Relaxed surfaces of In2MnAg3 (Pm)

Miller indices refer to the conventional cell with roughly a = 5.2 Å, b = 4.9 Å, c = 5.2 Å, beta = 120.2°. A slab's termination, or an adsorbate's site, needn't be the most stable one. Unless it was free, the lattice is the bulk crystal's, which may come from another functional.

A (010) slab (24 Ag, 16 In and 8 Mn atoms), relaxed in RPBE with the first 24 atoms held:
48
Lattice="9.1619 0 0 -0.0446 10.5621 0 0 0 21.8374" pbc="T T F"
Mn 3.069 0.022 9.679
Ag 1.471 2.623 9.679
In 4.618 2.602 9.679
Mn 7.633 2.708 9.679
In 0.027 5.276 9.679
Mn 3.046 5.303 9.679
Ag 6.05 5.259 9.679
Ag 1.449 7.905 9.679
In 4.596 7.883 9.679
Mn 7.61 7.989 9.679
Ag 6.028 10.54 9.679
In 0.004 10.557 9.679
Ag 4.46 0.83 12.158
Ag 1.517 0.917 12.158
In 7.475 0.955 12.158
Ag 9.033 3.485 12.158
In 2.886 3.579 12.158
Ag 6.076 3.565 12.158
Ag 4.438 6.111 12.158
Ag 1.494 6.198 12.158
In 7.453 6.236 12.158
Ag 6.054 8.846 12.158
Ag 9.011 8.766 12.158
In 2.864 8.86 12.158
In 7.545 0.855 6.959
In 2.956 3.494 6.97
In 7.522 6.136 6.959
In 2.934 8.775 6.97
Ag 4.498 0.801 7.221
Ag 1.533 0.853 7.225
Ag 6.1 3.49 7.224
Ag 9.065 3.451 7.225
Ag 1.51 6.134 7.225
Ag 4.475 6.082 7.221
Ag 9.043 8.732 7.225
Ag 6.077 8.771 7.224
Mn 3.018 0.041 14.565
Ag 6.055 0.022 14.65
Mn 7.585 2.751 14.565
Mn 2.995 5.322 14.565
Ag 6.032 5.303 14.65
Mn 7.563 8.032 14.565
Ag 1.452 2.659 14.654
Ag 1.43 7.94 14.654
In 9.155 0.039 14.867
In 4.546 2.643 14.867
In 9.133 5.32 14.867
In 4.524 7.924 14.867

A (010) slab (24 Ag, 16 In and 8 Mn atoms), relaxed in RPBE with the first 24 atoms held:
48
Lattice="9.1619 0 0 -0.0446 10.5621 0 0 0 21.8374" pbc="T T F"
In 9.155 0.039 5.72
In 4.546 2.643 5.721
In 9.133 5.32 5.72
In 4.524 7.924 5.721
Ag 6.055 0.022 5.938
Ag 1.452 2.659 5.933
Ag 6.032 5.303 5.938
Ag 1.43 7.94 5.933
Mn 3.018 0.041 6.022
Mn 7.585 2.751 6.022
Mn 2.995 5.322 6.022
Mn 7.563 8.032 6.022
Ag 4.46 0.83 8.429
Ag 1.517 0.917 8.429
In 7.475 0.955 8.429
Ag 9.033 3.485 8.429
In 2.886 3.579 8.429
Ag 6.076 3.565 8.429
Ag 4.438 6.111 8.429
Ag 1.494 6.198 8.429
In 7.453 6.236 8.429
Ag 6.054 8.846 8.429
Ag 9.011 8.766 8.429
In 2.864 8.86 8.429
Ag 6.095 0.036 10.913
Ag 1.493 2.663 10.916
Ag 6.073 5.317 10.913
Ag 1.47 7.944 10.916
In 0.019 0.035 10.956
Mn 3.048 0.006 10.969
In 4.58 2.639 10.961
Mn 7.61 2.722 10.961
In -0.004 5.316 10.956
Mn 3.026 5.287 10.969
In 4.558 7.92 10.961
Mn 7.587 8.003 10.961
Ag 4.496 0.83 13.396
Ag 1.526 0.893 13.392
Ag 6.093 3.535 13.39
Ag 9.065 3.48 13.389
Ag 4.474 6.111 13.396
Ag 1.503 6.174 13.392
Ag 6.071 8.816 13.39
Ag 9.042 8.761 13.389
In 7.53 0.894 13.678
In 2.942 3.527 13.674
In 7.508 6.175 13.678
In 2.919 8.808 13.674

A (010) slab with H added as an adsorbate (24 Ag, 1 H, 16 In and 8 Mn atoms, net moment 0.3 μB), relaxed in RPBE with the first 24 atoms held:
49
Lattice="9.1619 0 0 -0.0446 10.5621 0 0 0 21.8374" pbc="T T F"
In 7.545 0.855 5.709
In 2.956 3.494 5.72
In 7.522 6.136 5.709
In 2.934 8.775 5.72
Ag 4.498 0.801 5.971
Ag 1.533 0.853 5.975
Ag 6.1 3.49 5.974
Ag 9.065 3.451 5.975
Ag 1.51 6.134 5.975
Ag 4.475 6.082 5.971
Ag 9.043 8.732 5.975
Ag 6.077 8.771 5.974
Mn 3.069 0.022 8.429
Ag 1.471 2.623 8.429
In 4.618 2.602 8.429
Mn 7.633 2.708 8.429
In 0.027 5.276 8.429
Mn 3.046 5.303 8.429
Ag 6.05 5.259 8.429
Ag 1.449 7.905 8.429
In 4.596 7.883 8.429
Mn 7.61 7.989 8.429
Ag 6.028 10.54 8.429
In 0.004 10.557 8.429
Ag 4.467 0.844 10.912
Ag 1.471 0.864 10.923
Ag 6.063 3.5 10.937
Ag 9.047 3.477 10.906
Ag 1.493 6.127 10.913
In 2.85 8.826 10.922
Ag 8.972 8.757 10.946
In 7.506 0.88 10.986
In 2.933 3.518 10.974
Ag 4.477 6.12 10.962
In 7.512 6.163 10.996
Ag 6.008 8.753 10.954
Mn 3.015 0.016 13.297
Mn 7.621 2.687 13.334
Mn 3.022 5.272 13.334
Ag 1.468 2.569 13.428
Ag 1.364 7.876 13.413
Mn 7.547 7.944 13.389
Ag 5.976 10.538 13.417
Ag 6.079 5.188 13.493
In 0.06 5.214 13.635
In 4.448 7.908 13.607
In 4.573 2.603 13.685
In 9.11 10.528 13.676
H 6.45 6.964 14.358

A (010) slab with H added as an adsorbate (24 Ag, 1 H, 16 In and 8 Mn atoms, net moment 0.3 μB), relaxed in RPBE with the first 24 atoms held:
49
Lattice="9.1619 0 0 -0.0446 10.5621 0 0 0 21.8374" pbc="T T F"
In 7.545 0.855 5.709
In 2.956 3.494 5.72
In 7.522 6.136 5.709
In 2.934 8.775 5.72
Ag 4.498 0.801 5.971
Ag 1.533 0.853 5.975
Ag 6.1 3.49 5.974
Ag 9.065 3.451 5.975
Ag 1.51 6.134 5.975
Ag 4.475 6.082 5.971
Ag 9.043 8.732 5.975
Ag 6.077 8.771 5.974
Mn 3.069 0.022 8.429
Ag 1.471 2.623 8.429
In 4.618 2.602 8.429
Mn 7.633 2.708 8.429
In 0.027 5.276 8.429
Mn 3.046 5.303 8.429
Ag 6.05 5.259 8.429
Ag 1.449 7.905 8.429
In 4.596 7.883 8.429
Mn 7.61 7.989 8.429
Ag 6.028 10.54 8.429
In 0.004 10.557 8.429
Ag 4.473 0.834 10.902
Ag 1.497 0.866 10.92
Ag 6.074 3.475 10.902
Ag 9.053 3.498 10.91
Ag 1.496 6.126 10.934
Ag 4.474 6.104 10.923
In 2.86 8.802 10.945
Ag 8.982 8.766 10.936
In 7.535 0.881 10.985
In 2.94 3.518 10.978
In 7.51 6.185 11.04
Ag 6.003 8.773 10.953
Mn 7.613 2.73 13.328
Mn 3.002 5.264 13.344
Mn 3.002 10.55 13.301
Ag 6.047 0.072 13.399
Ag 1.457 2.615 13.431
Ag 6.008 5.172 13.41
Ag 1.37 7.885 13.425
Mn 7.574 8.069 13.389
In 4.494 7.826 13.644
In 0.053 0.018 13.655
In 4.547 2.6 13.688
In 0.004 5.261 13.68
H 6.388 8.24 14.61

A (010) slab with H added as an adsorbate (24 Ag, 1 H, 16 In and 8 Mn atoms), relaxed in RPBE with the first 24 atoms held:
49
Lattice="9.1619 0 0 -0.0446 10.5621 0 0 0 21.8374" pbc="T T F"
In 9.155 0.039 5.72
In 4.546 2.643 5.721
In 9.133 5.32 5.72
In 4.524 7.924 5.721
Ag 6.055 0.022 5.938
Ag 1.452 2.659 5.933
Ag 6.032 5.303 5.938
Ag 1.43 7.94 5.933
Mn 3.018 0.041 6.022
Mn 7.585 2.751 6.022
Mn 2.995 5.322 6.022
Mn 7.563 8.032 6.022
Ag 4.46 0.83 8.429
Ag 1.517 0.917 8.429
In 7.475 0.955 8.429
Ag 9.033 3.485 8.429
In 2.886 3.579 8.429
Ag 6.076 3.565 8.429
Ag 4.438 6.111 8.429
Ag 1.494 6.198 8.429
In 7.453 6.236 8.429
Ag 6.054 8.846 8.429
Ag 9.011 8.766 8.429
In 2.864 8.86 8.429
In 0.038 0.019 10.921
Ag 6.079 0.064 10.937
Ag 1.49 2.657 10.936
In 4.581 2.656 10.924
Ag 6.061 5.306 10.939
Ag 1.489 7.943 10.919
In 4.568 7.928 10.942
Mn 3.067 0.016 10.987
Mn 7.602 2.74 10.967
In 0.005 5.33 10.954
Mn 3.033 5.274 10.975
Mn 7.585 8.011 10.951
Ag 1.509 0.89 13.367
Ag 8.993 3.461 13.396
Ag 4.448 6.156 13.379
Ag 1.468 6.261 13.404
Ag 6.057 8.814 13.388
Ag 9.028 8.768 13.377
Ag 4.504 0.832 13.451
Ag 6.077 3.523 13.458
In 7.569 0.849 13.621
In 2.782 3.625 13.64
In 7.485 6.167 13.634
In 2.928 8.845 13.651
H 4.589 2.61 14.246

A (010) slab with CO added as an adsorbate (24 Ag, 1 C, 16 In, 8 Mn and 1 O atoms, net moment 1.2 μB), relaxed in RPBE with the first 24 atoms held:
50
Lattice="9.1619 0 0 -0.0446 10.5621 0 0 0 21.8374" pbc="T T F"
In 7.545 0.855 5.709
In 2.956 3.494 5.72
In 7.522 6.136 5.709
In 2.934 8.775 5.72
Ag 4.498 0.801 5.971
Ag 1.533 0.853 5.975
Ag 6.1 3.49 5.974
Ag 9.065 3.451 5.975
Ag 1.51 6.134 5.975
Ag 4.475 6.082 5.971
Ag 9.043 8.732 5.975
Ag 6.077 8.771 5.974
Mn 3.069 0.022 8.429
Ag 1.471 2.623 8.429
In 4.618 2.602 8.429
Mn 7.633 2.708 8.429
In 0.027 5.276 8.429
Mn 3.046 5.303 8.429
Ag 6.05 5.259 8.429
Ag 1.449 7.905 8.429
In 4.596 7.883 8.429
Mn 7.61 7.989 8.429
Ag 6.028 10.54 8.429
In 0.004 10.557 8.429
Ag 4.475 0.837 10.905
Ag 1.508 0.868 10.901
Ag 6.074 3.499 10.909
Ag 9.053 3.485 10.903
Ag 1.482 6.124 10.923
Ag 4.465 6.095 10.91
In 2.895 8.803 10.949
In 7.518 0.889 10.982
In 2.935 3.513 10.982
In 7.52 6.194 11.046
Ag 6.047 8.763 10.951
Ag 9.009 8.773 10.95
Mn 3.03 0.01 13.319
Mn 7.606 2.729 13.321
Mn 2.998 5.284 13.335
Mn 7.573 7.987 13.349
Ag 6.016 0.001 13.392
Ag 1.437 2.61 13.424
Ag 6.006 5.207 13.432
Ag 1.466 7.881 13.398
In 4.588 7.859 13.612
In -0.039 10.528 13.619
In 4.565 2.602 13.676
In -0.021 5.298 13.695
C 7.567 8.007 15.242
O 7.561 8.017 16.411

A (010) slab (24 Ag, 16 In and 8 Mn atoms), relaxed in RPBE with the first 24 atoms held:
48
Lattice="9.1619 0 0 -0.0446 10.5621 0 0 0 21.8374" pbc="T T F"
In 7.545 0.855 5.709
In 2.956 3.494 5.72
In 7.522 6.136 5.709
In 2.934 8.775 5.72
Ag 4.498 0.801 5.971
Ag 1.533 0.853 5.975
Ag 6.1 3.49 5.974
Ag 9.065 3.451 5.975
Ag 1.51 6.134 5.975
Ag 4.475 6.082 5.971
Ag 9.043 8.732 5.975
Ag 6.077 8.771 5.974
Mn 3.069 0.022 8.429
Ag 1.471 2.623 8.429
In 4.618 2.602 8.429
Mn 7.633 2.708 8.429
In 0.027 5.276 8.429
Mn 3.046 5.303 8.429
Ag 6.05 5.259 8.429
Ag 1.449 7.905 8.429
In 4.596 7.883 8.429
Mn 7.61 7.989 8.429
Ag 6.028 10.54 8.429
In 0.004 10.557 8.429
Ag 4.481 0.834 10.922
Ag 1.502 0.856 10.93
Ag 6.071 3.493 10.922
Ag 9.052 3.486 10.914
Ag 1.482 6.127 10.93
Ag 4.465 6.108 10.919
Ag 6.039 8.769 10.929
Ag 9.029 8.771 10.921
In 7.525 0.884 10.999
In 2.936 3.517 10.984
In 7.509 6.167 11.01
In 2.908 8.802 10.977
Mn 3.039 0.029 13.34
Mn 7.616 2.745 13.339
Mn 3.018 5.304 13.34
Mn 7.593 8.049 13.337
Ag 1.453 2.628 13.433
Ag 6.028 5.248 13.439
Ag 1.451 7.902 13.431
Ag 5.995 10.551 13.435
In 0.038 0.013 13.677
In 4.584 2.609 13.676
In 0.015 5.295 13.686
In 4.57 7.884 13.66
